Relaxed surfaces of AsSe3In4 (Pm-3m)

Miller indices refer to the conventional cell with roughly a = 5.8 Å. A slab's termination, or an adsorbate's site, needn't be the most stable one. Unless it was free, the lattice is the bulk crystal's, which may come from another functional.

A (100) slab (3 As, 12 In and 9 Se atoms), relaxed in r2SCAN with the first 8 atoms held:
24
Lattice="5.8004 0 0 0 5.8004 0 0 0 28.8409" pbc="T T F"
As 0 0 12.97
In 2.9 0 12.97
In 0 2.9 12.97
Se 2.9 2.9 12.97
In 0 0 15.871
Se 2.9 0 15.871
Se 0 2.9 15.871
In 2.9 2.9 15.871
Se 2.9 2.9 7.13
As 0 0 7.247
In 2.9 0 7.224
In 0 2.9 7.224
In 0 0 10.027
In 2.9 2.9 9.97
Se 2.9 0 10.08
Se 0 2.9 10.08
As 0 0 18.717
Se 2.9 2.9 18.815
In 2.9 0 18.929
In 0 2.9 18.929
In 0 0 21.535
In 2.9 2.9 21.696
Se 2.9 0 21.843
Se 0 2.9 21.843

A (111) slab (4 As, 16 In and 12 Se atoms), relaxed in r2SCAN with the first 12 atoms held:
32
Lattice="8.203 0 0 4.1015 7.104 0 0 0 27.7354" pbc="T T F"
As 4.101 2.368 12.193
Se 8.203 2.368 12.193
Se 6.152 5.92 12.193
Se 10.254 5.92 12.193
In 2.051 1.184 13.868
In 6.152 1.184 13.868
In 4.101 4.736 13.868
In 8.203 4.736 13.868
As 0 0 15.542
Se 4.101 0 15.542
Se 2.051 3.552 15.542
Se 6.152 3.552 15.542
In 4.101 2.41 7.132
In 8.203 2.643 7.147
Se 2.025 1.21 8.94
Se 6.178 1.21 8.94
Se 4.101 4.738 8.983
As 8.203 4.716 9.134
In 4.101 0.002 10.428
In 2.067 3.569 10.41
In 6.136 3.569 10.41
In 4.101 7.088 10.444
In 4.101 2.334 17.346
In 8.203 2.309 17.321
In 6.141 5.952 17.286
In 10.265 5.952 17.286
As 8.203 4.688 18.598
Se 2.075 1.216 18.749
Se 6.128 1.216 18.749
Se 4.101 4.668 18.775
In 6.286 3.628 20.568
In 10.12 3.628 20.568

A (110) slab (6 As, 24 In and 18 Se atoms), relaxed in r2SCAN:
48
Lattice="10.0465 0 0 3.3488 9.472 0 0 0 26.6444" pbc="T T F"
Se 10.289 3.228 7.014
In 8.268 5.875 7.06
Se 6.788 8.722 7.136
In 1.65 1.111 7.723
In 2.185 5.023 8.339
In 4.888 6.99 8.863
In 8.718 2.586 9.168
Se 9.94 7.208 9.169
Se 3.428 2.362 9.323
As 6.861 4.579 9.325
In 8.164 9.356 9.364
As 9.923 0.157 9.461
In 8.417 5.903 11.126
In 5.105 3.56 11.242
Se 6.545 1.076 11.292
In 1.643 1.223 11.299
Se 3.29 5.853 11.33
Se 6.592 8.217 11.315
In 11.603 8.18 11.266
Se 10.039 3.554 11.397
As 3.296 2.271 13.303
In 8.339 2.341 13.303
In 1.724 4.725 13.303
Se 6.62 4.715 13.303
In 4.852 7.004 13.303
As 9.887 7.006 13.303
In 8.3 9.402 13.303
Se 13.335 9.402 13.303
Se 10.039 3.554 15.209
Se 6.545 1.076 15.314
In 1.643 1.223 15.307
Se 3.29 5.853 15.276
Se 6.592 8.217 15.291
In 11.603 8.18 15.34
In 5.105 3.56 15.364
In 8.417 5.903 15.48
As 9.923 0.157 17.145
In 8.164 9.356 17.242
Se 3.428 2.362 17.283
As 6.861 4.579 17.281
In 8.718 2.586 17.438
Se 9.94 7.208 17.437
In 4.888 6.99 17.743
In 2.185 5.023 18.267
In 1.65 1.111 18.883
In 8.268 5.875 19.546
Se 6.788 8.722 19.47
Se 10.289 3.228 19.592

A (211) slab (5 As, 20 In and 15 Se atoms), relaxed in r2SCAN with the first 12 atoms held:
40
Lattice="8.203 0 0 0 10.0465 0 0 0 26.18" pbc="T T F"
As 0 3.349 11.906
Se 4.101 3.349 11.906
In 0 8.372 11.906
In 4.101 8.372 11.906
In 2.051 1.674 13.09
In 6.152 1.674 13.09
Se 2.051 6.698 13.09
Se 6.152 6.698 13.09
Se 0 0 14.274
As 4.101 0 14.274
In 0 5.023 14.274
In 4.101 5.023 14.274
Se 4.101 0.034 7.398
As 0 9.676 7.353
Se 2.012 3.365 8.459
Se 6.191 3.365 8.459
In 2.145 8.599 8.538
In 6.058 8.599 8.538
In 0 1.692 9.096
In 4.101 1.952 9.199
As 4.101 6.864 9.649
Se 0 6.644 9.762
In 1.986 4.966 10.652
In 6.217 4.966 10.652
Se 2.025 10.029 10.891
Se 6.178 10.029 10.891
Se 2.077 3.488 15.367
Se 6.126 3.488 15.367
In 2.034 8.449 15.509
In 6.169 8.449 15.509
As 0 6.761 16.375
Se 4.101 6.693 16.516
In 4.101 1.542 16.606
In 0 1.965 17.508
In 1.928 5.043 17.862
In 6.275 5.043 17.862
Se 2.05 9.921 17.872
Se 6.153 9.921 17.872
In 0 8.15 18.998
In 4.101 8.24 19.123
